Relaxed structures from a DFT study of Bi on Ir's site at the 1/2⟨110⟩ 60° dislocation in Ir (Fm-3m)

They can include metastable forms and reference structures, such as a clean host or a free molecule. Learned potentials proposed many of the starting structures, and made any amorphous part.

The defect in the dipole's cell (BiIr629), relaxed in PBEsol with the first 426 atoms held:
630
Lattice="41.2196 0 -0.6772 1.2199 26.5685 0.7014 0 0 8.1259" pbc="T T T"
Ir 24.336 1.26 -0.314
Ir 26.027 3.374 -0.24
Ir 32.51 5.323 -0.163
Ir 27.737 5.492 -0.171
Ir 22.82 5.698 -0.175
Ir 40.429 3.069 -0.131
Ir 37.247 5.254 -0.142
Ir 34.148 7.5 -0.118
Ir 38.822 7.468 -0.115
Ir 29.502 7.641 -0.119
Ir 24.94 7.872 -0.109
Ir 20.484 8.04 -0.073
Ir 35.735 9.694 -0.085
Ir 40.367 9.702 -0.11
Ir 31.114 9.81 -0.072
Ir 26.536 10.019 -0.053
Ir 16.011 7.983 0.024
Ir 21.998 10.23 -0.01
Ir 28.119 12.183 -0.007
Ir 23.564 12.403 0.025
Ir 17.475 10.246 0.074
Ir 19.005 12.484 0.07
Ir 25.146 14.57 0.064
Ir 15.953 14.682 0.139
Ir 20.551 14.695 0.09
Ir 22.118 16.889 0.12
Ir 12.946 10.178 0.213
Ir 14.444 12.432 0.158
Ir 11.351 14.57 0.23
Ir 23.715 19.074 0.159
Ir 11.497 7.925 0.259
Ir 9.859 12.287 0.304
Ir 23.893 25.694 0.313
Ir 8.376 9.992 0.387
Ir 5.27 12.09 0.448
Ir 6.76 14.384 0.36
Ir 2.274 7.549 0.544
Ir 6.922 7.704 0.468
Ir 3.773 9.811 0.503
Ir 2.463 0.949 0.604
Ir 3.997 3.19 0.607
Ir 0.762 5.301 0.563
Ir 5.506 5.436 0.586
Ir 0.671 11.952 0.553
Ir 7.292 1.122 0.678
Ir 8.803 3.365 0.669
Ir 10.305 5.602 0.677
Ir 12.145 1.304 0.775
Ir 17.028 1.386 0.948
Ir 13.699 3.519 0.879
Ir 21.9 1.357 1.022
Ir 18.641 3.585 1.041
Ir 23.597 3.489 1.104
Ir 15.245 5.711 1.092
Ir 34.88 5.274 1.2
Ir 39.614 5.263 1.228
Ir 30.131 5.398 1.186
Ir 25.317 5.599 1.183
Ir 20.22 5.746 1.175
Ir 36.484 7.469 1.239
Ir 41.159 7.496 1.235
Ir 31.819 7.558 1.235
Ir 27.206 7.746 1.238
Ir 18.258 8.008 1.315
Ir 22.705 7.995 1.259
Ir 33.421 9.737 1.276
Ir 38.051 9.682 1.26
Ir 28.818 9.905 1.289
Ir 24.265 10.141 1.319
Ir 19.733 10.259 1.379
Ir 25.842 12.299 1.363
Ir 21.284 12.469 1.398
Ir 22.851 14.649 1.43
Ir 5.482 23.209 1.39
Ir 6.988 25.452 1.382
Ir 13.752 7.978 1.495
Ir 15.216 10.219 1.49
Ir 16.726 12.467 1.462
Ir 13.652 14.636 1.533
Ir 18.251 14.704 1.465
Ir 24.428 16.827 1.468
Ir 15.171 16.891 1.512
Ir 19.802 16.921 1.481
Ir 12.038 19.034 1.535
Ir 16.707 19.131 1.51
Ir 21.382 19.122 1.511
Ir 8.789 21.141 1.481
Ir 13.537 21.285 1.504
Ir 18.272 21.353 1.531
Ir 10.291 23.387 1.456
Ir 15.081 23.522 1.514
Ir 11.82 25.629 1.454
Ir 12.154 12.372 1.579
Ir 9.054 14.484 1.645
Ir 10.546 16.768 1.584
Ir 7.398 18.868 1.626
Ir 23.007 21.306 1.554
Ir 24.653 23.467 1.613
Ir 19.867 23.557 1.579
Ir 16.652 25.742 1.564
Ir 21.483 25.749 1.647
Ir 9.222 7.81 1.74
Ir 10.664 10.097 1.656
Ir 7.565 12.187 1.735
Ir 5.95 16.577 1.71
Ir 6.079 9.893 1.807
Ir 4.466 14.286 1.794
Ir 1.602 3.119 1.934
Ir 3.131 5.362 1.928
Ir 4.603 7.618 1.871
Ir 1.461 9.747 1.895
Ir 2.972 12.011 1.86
Ir 4.875 1.031 1.997
Ir 6.399 3.274 1.99
Ir 7.892 5.521 1.958
Ir 9.719 1.218 2.072
Ir 11.224 3.461 2.081
Ir 14.583 1.353 2.225
Ir 19.468 1.397 2.347
Ir 16.165 3.555 2.34
Ir 12.782 5.647 2.277
Ir 24.336 1.26 2.395
Ir 21.138 3.581 2.435
Ir 26.027 3.374 2.469
Ir 32.51 5.323 2.546
Ir 27.737 5.492 2.538
Ir 17.706 5.741 2.507
Ir 22.82 5.698 2.534
Ir 40.429 3.069 2.577
Ir 37.247 5.254 2.567
Ir 34.148 7.5 2.59
Ir 38.822 7.468 2.594
Ir 29.502 7.641 2.589
Ir 24.94 7.872 2.6
Ir 20.484 8.04 2.636
Ir 35.735 9.694 2.624
Ir 40.367 9.702 2.598
Ir 31.114 9.81 2.636
Ir 16.011 7.983 2.732
Ir 26.536 10.019 2.656
Ir 21.998 10.23 2.698
Ir 28.119 12.183 2.702
Ir 23.564 12.403 2.733
Ir 4.559 25.355 2.693
Ir 17.475 10.246 2.783
Ir 19.005 12.484 2.778
Ir 25.146 14.57 2.772
Ir 15.953 14.682 2.848
Ir 20.551 14.695 2.799
Ir 17.486 16.921 2.847
Ir 22.118 16.889 2.828
Ir 6.395 21.055 2.807
Ir 11.166 21.22 2.848
Ir 7.888 23.301 2.78
Ir 12.688 23.464 2.837
Ir 9.407 25.544 2.772
Ir 12.946 10.178 2.922
Ir 14.444 12.432 2.867
Ir 11.351 14.57 2.938
Ir 12.857 16.839 2.896
Ir 9.711 18.96 2.923
Ir 14.371 19.093 2.871
Ir 19.045 19.142 2.863
Ir 23.715 19.074 2.867
Ir 15.905 21.333 2.87
Ir 20.639 21.343 2.898
Ir 17.475 23.554 2.904
Ir 14.233 25.7 2.857
Ir 11.497 7.925 2.968
Ir 9.859 12.287 3.013
Ir 8.244 16.68 2.993
Ir 22.258 23.529 2.953
Ir 23.893 25.694 3.022
Ir 19.07 25.762 2.969
Ir 8.376 9.992 3.096
Ir 6.76 14.384 3.069
Ir 5.106 18.754 3.079
Ir 6.922 7.704 3.177
Ir 3.773 9.811 3.212
Ir 5.27 12.09 3.156
Ir 2.463 0.949 3.312
Ir 3.997 3.19 3.316
Ir 0.762 5.301 3.272
Ir 5.506 5.436 3.295
Ir 2.274 7.549 3.253
Ir 0.671 11.952 3.262
Ir 7.292 1.122 3.386
Ir 8.803 3.365 3.377
Ir 10.305 5.602 3.386
Ir 12.145 1.304 3.484
Ir 13.699 3.519 3.587
Ir 17.028 1.386 3.657
Ir 21.9 1.357 3.731
Ir 18.641 3.585 3.749
Ir 23.597 3.489 3.813
Ir 15.245 5.711 3.801
Ir 34.88 5.274 3.908
Ir 39.614 5.263 3.937
Ir 30.131 5.398 3.894
Ir 25.317 5.599 3.892
Ir 20.22 5.746 3.883
Ir 36.484 7.469 3.947
Ir 41.159 7.496 3.944
Ir 31.819 7.558 3.943
Ir 27.206 7.746 3.947
Ir 18.258 8.008 4.023
Ir 22.705 7.995 3.968
Ir 33.421 9.737 3.985
Ir 38.051 9.682 3.968
Ir 28.818 9.905 3.998
Ir 24.265 10.141 4.028
Ir 19.733 10.259 4.088
Ir 25.842 12.299 4.071
Ir 21.284 12.469 4.106
Ir 22.851 14.649 4.139
Ir 5.482 23.209 4.098
Ir 6.988 25.452 4.091
Ir 13.752 7.978 4.203
Ir 15.216 10.219 4.199
Ir 16.726 12.467 4.17
Ir 13.652 14.636 4.241
Ir 18.251 14.704 4.174
Ir 24.428 16.827 4.177
Ir 15.171 16.891 4.221
Ir 19.802 16.921 4.19
Ir 12.038 19.034 4.244
Ir 16.707 19.132 4.218
Ir 21.382 19.122 4.219
Ir 8.789 21.141 4.19
Ir 13.537 21.285 4.213
Ir 18.272 21.353 4.239
Ir 10.291 23.387 4.164
Ir 15.081 23.522 4.222
Ir 11.82 25.629 4.163
Ir 12.154 12.372 4.288
Ir 10.546 16.768 4.292
Ir 7.398 18.868 4.335
Ir 23.007 21.306 4.263
Ir 24.653 23.467 4.322
Ir 19.867 23.557 4.287
Ir 16.652 25.742 4.273
Ir 9.222 7.81 4.449
Ir 10.664 10.097 4.365
Ir 7.565 12.187 4.444
Ir 9.054 14.484 4.353
Ir 5.95 16.577 4.419
Ir 21.483 25.749 4.355
Ir 6.079 9.893 4.516
Ir 4.466 14.286 4.503
Ir 1.602 3.119 4.642
Ir 3.131 5.362 4.637
Ir 4.603 7.618 4.579
Ir 1.461 9.747 4.604
Ir 2.972 12.011 4.569
Ir 4.875 1.031 4.705
Ir 6.399 3.274 4.699
Ir 7.892 5.521 4.667
Ir 9.719 1.218 4.78
Ir 11.224 3.461 4.79
Ir 14.583 1.353 4.933
Ir 16.165 3.555 5.048
Ir 12.782 5.647 4.985
Ir 24.336 1.26 5.103
Ir 19.468 1.397 5.056
Ir 21.138 3.581 5.144
Ir 26.027 3.374 5.178
Ir 27.737 5.492 5.246
Ir 17.706 5.741 5.216
Ir 22.82 5.698 5.243
Ir 40.429 3.069 5.286
Ir 32.51 5.323 5.254
Ir 37.247 5.254 5.275
Ir 34.148 7.5 5.299
Ir 38.822 7.468 5.302
Ir 29.502 7.641 5.298
Ir 24.94 7.872 5.308
Ir 20.484 8.04 5.344
Ir 35.735 9.694 5.333
Ir 40.367 9.702 5.307
Ir 31.114 9.81 5.345
Ir 16.011 7.983 5.441
Ir 26.536 10.019 5.365
Ir 21.998 10.23 5.407
Ir 28.119 12.183 5.411
Ir 23.564 12.403 5.442
Ir 4.559 25.355 5.402
Ir 17.475 10.246 5.492
Ir 19.005 12.484 5.487
Ir 25.146 14.57 5.481
Ir 20.551 14.695 5.508
Ir 22.118 16.889 5.537
Ir 6.395 21.055 5.516
Ir 7.888 23.301 5.489
Ir 12.688 23.464 5.546
Ir 9.407 25.544 5.481
Ir 12.946 10.178 5.63
Ir 14.444 12.432 5.576
Ir 11.351 14.57 5.647
Ir 15.953 14.682 5.556
Ir 12.857 16.839 5.605
Ir 17.486 16.921 5.556
Ir 9.711 18.96 5.631
Ir 14.371 19.093 5.58
Ir 19.045 19.142 5.572
Ir 23.715 19.074 5.576
Ir 11.166 21.22 5.557
Ir 15.905 21.333 5.579
Ir 20.639 21.343 5.607
Ir 17.475 23.554 5.613
Ir 14.233 25.7 5.565
Ir 11.497 7.925 5.676
Ir 9.859 12.287 5.722
Ir 8.244 16.68 5.702
Ir 22.258 23.529 5.662
Ir 23.893 25.694 5.73
Ir 19.07 25.762 5.678
Ir 8.376 9.992 5.804
Ir 6.76 14.384 5.778
Ir 5.106 18.754 5.788
Ir 6.922 7.704 5.885
Ir 3.773 9.811 5.921
Ir 5.27 12.09 5.865
Ir 2.463 0.949 6.021
Ir 3.997 3.19 6.024
Ir 0.762 5.301 5.981
Ir 5.506 5.436 6.003
Ir 2.274 7.549 5.961
Ir 0.671 11.952 5.971
Ir 7.292 1.122 6.095
Ir 8.803 3.365 6.086
Ir 10.305 5.602 6.094
Ir 12.145 1.304 6.192
Ir 13.699 3.519 6.296
Ir 17.028 1.386 6.366
Ir 21.9 1.357 6.439
Ir 23.597 3.489 6.521
Ir 18.641 3.585 6.458
Ir 15.245 5.711 6.509
Ir 34.88 5.274 6.617
Ir 39.614 5.263 6.645
Ir 30.131 5.398 6.603
Ir 25.317 5.599 6.6
Ir 20.22 5.746 6.592
Ir 36.484 7.469 6.656
Ir 41.159 7.496 6.652
Ir 31.819 7.558 6.652
Ir 27.206 7.746 6.655
Ir 18.258 8.008 6.732
Ir 22.705 7.995 6.677
Ir 33.421 9.737 6.694
Ir 38.051 9.682 6.677
Ir 28.818 9.905 6.707
Ir 24.265 10.141 6.737
Ir 19.733 10.259 6.796
Ir 25.842 12.299 6.78
Ir 21.284 12.469 6.815
Ir 22.851 14.649 6.848
Ir 5.482 23.209 6.807
Ir 6.988 25.452 6.799
Ir 13.752 7.978 6.912
Ir 15.216 10.219 6.908
Ir 16.726 12.467 6.879
Ir 18.251 14.704 6.882
Ir 24.428 16.827 6.886
Ir 15.171 16.891 6.929
Ir 19.802 16.921 6.899
Ir 16.707 19.132 6.927
Ir 21.382 19.122 6.928
Ir 8.789 21.141 6.899
Ir 13.537 21.285 6.922
Ir 18.272 21.353 6.948
Ir 10.291 23.387 6.873
Ir 15.081 23.522 6.931
Ir 11.82 25.629 6.871
Ir 12.154 12.372 6.997
Ir 13.652 14.636 6.95
Ir 10.546 16.768 7.001
Ir 7.398 18.868 7.043
Ir 12.038 19.034 6.952
Ir 23.007 21.306 6.971
Ir 24.653 23.467 7.03
Ir 19.867 23.557 6.996
Ir 16.652 25.742 6.982
Ir 10.664 10.097 7.074
Ir 9.054 14.484 7.062
Ir 5.95 16.577 7.128
Ir 21.483 25.749 7.064
Ir 9.222 7.81 7.158
Ir 6.079 9.893 7.224
Ir 7.565 12.187 7.153
Ir 4.466 14.286 7.211
Ir 3.131 5.362 7.346
Ir 4.603 7.618 7.288
Ir 1.461 9.747 7.313
Ir 2.972 12.011 7.277
Ir 4.875 1.031 7.414
Ir 1.602 3.119 7.351
Ir 6.399 3.274 7.407
Ir 7.892 5.521 7.376
Ir 9.719 1.218 7.489
Ir 11.224 3.461 7.498
Ir 14.583 1.353 7.642
Ir 12.782 5.647 7.694
Ir 19.468 1.397 7.765
Ir 16.165 3.555 7.757
Ir 21.138 3.581 7.852
Ir 17.706 5.741 7.925
Ir 4.559 25.355 8.11
Ir 6.395 21.055 8.225
Ir 7.888 23.301 8.198
Ir 9.407 25.544 8.19
Ir 12.857 16.839 8.313
Ir 17.486 16.921 8.265
Ir 9.711 18.96 8.34
Ir 14.371 19.093 8.289
Ir 19.045 19.142 8.28
Ir 11.166 21.22 8.266
Ir 15.905 21.333 8.287
Ir 20.639 21.343 8.316
Ir 12.688 23.464 8.254
Ir 17.475 23.554 8.321
Ir 14.233 25.7 8.274
Ir 8.244 16.68 8.411
Ir 22.258 23.529 8.371
Ir 19.07 25.762 8.387
Ir 5.106 18.754 8.497
Ir 29.181 1.051 -0.287
Ir 34.021 0.857 -0.245
Ir 38.853 0.858 -0.174
Ir 35.644 3.051 -0.184
Ir 30.857 3.169 -0.219
Ir 37.293 11.892 -0.066
Ir 38.827 14.124 -0.061
Ir 40.342 16.362 -0.088
Ir 41.816 18.604 -0.083
Ir 32.69 11.982 -0.034
Ir 34.264 14.152 -0.002
Ir 29.708 14.354 0.035
Ir 35.828 16.336 0.011
Ir 31.281 16.502 0.074
Ir 26.728 16.739 0.106
Ir 32.877 18.647 0.117
Ir 37.34 18.563 0.073
Ir 28.342 18.904 0.155
Bi 35.257 20.899 0.21
Ir 30.087 21.057 0.212
Ir 25.357 21.24 0.21
Ir 40.323 20.879 0.306
Ir 31.873 23.17 0.291
Ir 27.04 23.385 0.272
Ir 28.718 25.509 0.342
Ir 3.667 16.475 0.439
Ir 36.996 23.047 0.4
Ir 33.577 25.286 0.372
Ir 2.174 14.206 0.51
Ir 41.824 23.083 0.507
Ir 38.525 25.237 0.464
Ir 36.427 0.833 1.138
Ir 31.608 0.941 1.084
Ir 26.76 1.157 1.055
Ir 28.447 3.27 1.124
Ir 38.034 3.047 1.195
Ir 33.255 3.092 1.151
Ir 41.107 14.154 1.248
Ir 34.99 11.921 1.305
Ir 39.591 11.911 1.263
Ir 30.4 12.072 1.333
Ir 36.548 14.108 1.324
Ir 38.084 16.337 1.326
Ir 3.986 20.987 1.342
Ir 2.144 25.289 1.281
Ir 31.983 14.239 1.373
Ir 27.429 14.465 1.404
Ir 33.551 16.387 1.405
Ir 29.015 16.636 1.449
Ir 39.565 18.6 1.371
Ir 35.105 18.513 1.458
Ir 30.631 18.797 1.503
Ir 26.035 18.999 1.513
Ir 37.987 20.833 1.621
Ir 32.404 20.94 1.579
Ir 27.735 21.154 1.564
Ir 29.443 23.289 1.635
Ir 34.271 23.119 1.722
Ir 31.137 25.402 1.71
Ir 26.301 25.61 1.684
Ir 2.842 18.653 1.84
Ir 39.373 23.055 1.796
Ir 36.031 25.188 1.771
Ir 0.057 0.897 1.913
Ir 1.39 16.402 1.874
Ir 40.938 25.254 1.875
Ir 29.182 1.051 2.421
Ir 38.84 0.847 2.533
Ir 34.025 0.861 2.462
Ir 35.644 3.051 2.524
Ir 30.855 3.172 2.491
Ir 1.543 20.938 2.469
Ir 37.293 11.892 2.643
Ir 38.826 14.121 2.648
Ir 40.342 16.366 2.621
Ir 41.815 18.609 2.625
Ir 32.69 11.983 2.675
Ir 34.265 14.147 2.705
Ir 29.707 14.351 2.743
Ir 35.83 16.324 2.721
Ir 3.067 23.127 2.671
Ir 31.29 16.522 2.785
Ir 26.727 16.739 2.815
Ir 37.325 18.595 2.776
Ir 32.897 18.698 2.844
Ir 28.336 18.9 2.862
Ir 30.063 21.056 2.935
Ir 25.362 21.239 2.917
Ir 34.749 20.807 2.992
Ir 40.34 20.886 3.022
Ir 31.855 23.183 3.005
Ir 27.034 23.386 2.98
Ir 3.666 16.475 3.148
Ir 36.74 22.891 3.057
Ir 33.577 25.293 3.113
Ir 28.719 25.509 3.05
Ir 2.175 14.206 3.219
Ir 41.83 23.09 3.21
Ir 38.456 25.183 3.167
Ir 36.424 0.83 3.845
Ir 31.61 0.937 3.793
Ir 26.76 1.158 3.763
Ir 28.446 3.269 3.833
Ir 38.031 3.046 3.903
Ir 33.252 3.093 3.86
Ir 34.991 11.918 4.013
Ir 39.592 11.908 3.971
Ir 30.399 12.071 4.042
Ir 36.546 14.117 4.034
Ir 41.107 14.152 3.956
Ir 38.088 16.342 4.032
Ir 2.145 25.29 3.988
Ir 31.984 14.243 4.077
Ir 27.429 14.466 4.113
Ir 33.555 16.396 4.113
Ir 39.568 18.596 4.077
Ir 3.979 20.986 4.051
Ir 29.014 16.634 4.156
Ir 35.119 18.516 4.153
Ir 30.624 18.792 4.209
Ir 26.033 18.998 4.221
Ir 32.424 20.937 4.294
Ir 37.935 20.859 4.309
Ir 27.729 21.156 4.278
Ir 29.441 23.291 4.345
Ir 34.332 23.01 4.411
Ir 31.137 25.401 4.421
Ir 26.302 25.61 4.392
Ir 2.845 18.651 4.547
Ir 39.41 23.053 4.496
Ir 36.024 25.185 4.484
Ir 0.058 0.898 4.62
Ir 1.39 16.402 4.583
Ir 40.939 25.257 4.581
Ir 29.182 1.052 5.131
Ir 34.025 0.856 5.171
Ir 38.857 0.86 5.24
Ir 35.644 3.052 5.233
Ir 30.854 3.173 5.197
Ir 1.524 20.94 5.18
Ir 37.293 11.894 5.348
Ir 40.344 16.364 5.328
Ir 41.819 18.604 5.332
Ir 32.691 11.982 5.383
Ir 34.263 14.149 5.414
Ir 38.825 14.125 5.355
Ir 35.833 16.301 5.426
Ir 3.069 23.125 5.379
Ir 29.709 14.356 5.451
Ir 31.289 16.514 5.492
Ir 26.727 16.738 5.524
Ir 37.319 18.607 5.489
Ir 35.497 20.795 5.507
Ir 32.877 18.671 5.553
Ir 28.338 18.902 5.573
Ir 30.072 21.053 5.628
Ir 25.358 21.239 5.622
Ir 40.352 20.879 5.725
Ir 31.863 23.166 5.709
Ir 27.035 23.386 5.689
Ir 36.928 23.007 5.792
Ir 33.567 25.295 5.798
Ir 28.719 25.508 5.759
Ir 2.174 14.207 5.928
Ir 3.666 16.475 5.857
Ir 41.828 23.092 5.922
Ir 38.496 25.219 5.87
Ir 31.601 0.951 6.503
Ir 26.761 1.157 6.472
Ir 28.446 3.271 6.542
Ir 36.431 0.835 6.551
Ir 38.034 3.048 6.612
Ir 33.256 3.09 6.567
Ir 34.99 11.92 6.723
Ir 39.591 11.91 6.679
Ir 30.399 12.07 6.75
Ir 36.55 14.101 6.747
Ir 41.107 14.153 6.663
Ir 38.084 16.343 6.736
Ir 2.147 25.291 6.696
Ir 31.981 14.234 6.788
Ir 27.429 14.463 6.821
Ir 33.55 16.388 6.823
Ir 35.1 18.491 6.816
Ir 39.568 18.594 6.781
Ir 3.982 20.985 6.76
Ir 29.013 16.633 6.864
Ir 30.626 18.797 6.919
Ir 26.035 18.997 6.93
Ir 37.937 20.839 6.994
Ir 32.416 20.918 6.983
Ir 27.706 21.152 6.986
Ir 34.256 23.081 7.076
Ir 29.43 23.285 7.051
Ir 31.137 25.4 7.129
Ir 26.302 25.609 7.101
Ir 39.383 23.055 7.196
Ir 36.038 25.186 7.185
Ir 0.057 0.897 7.329
Ir 1.389 16.402 7.293
Ir 2.842 18.652 7.257
Ir 40.941 25.254 7.288
Ir 1.511 20.934 7.883
Ir 3.052 23.122 8.086
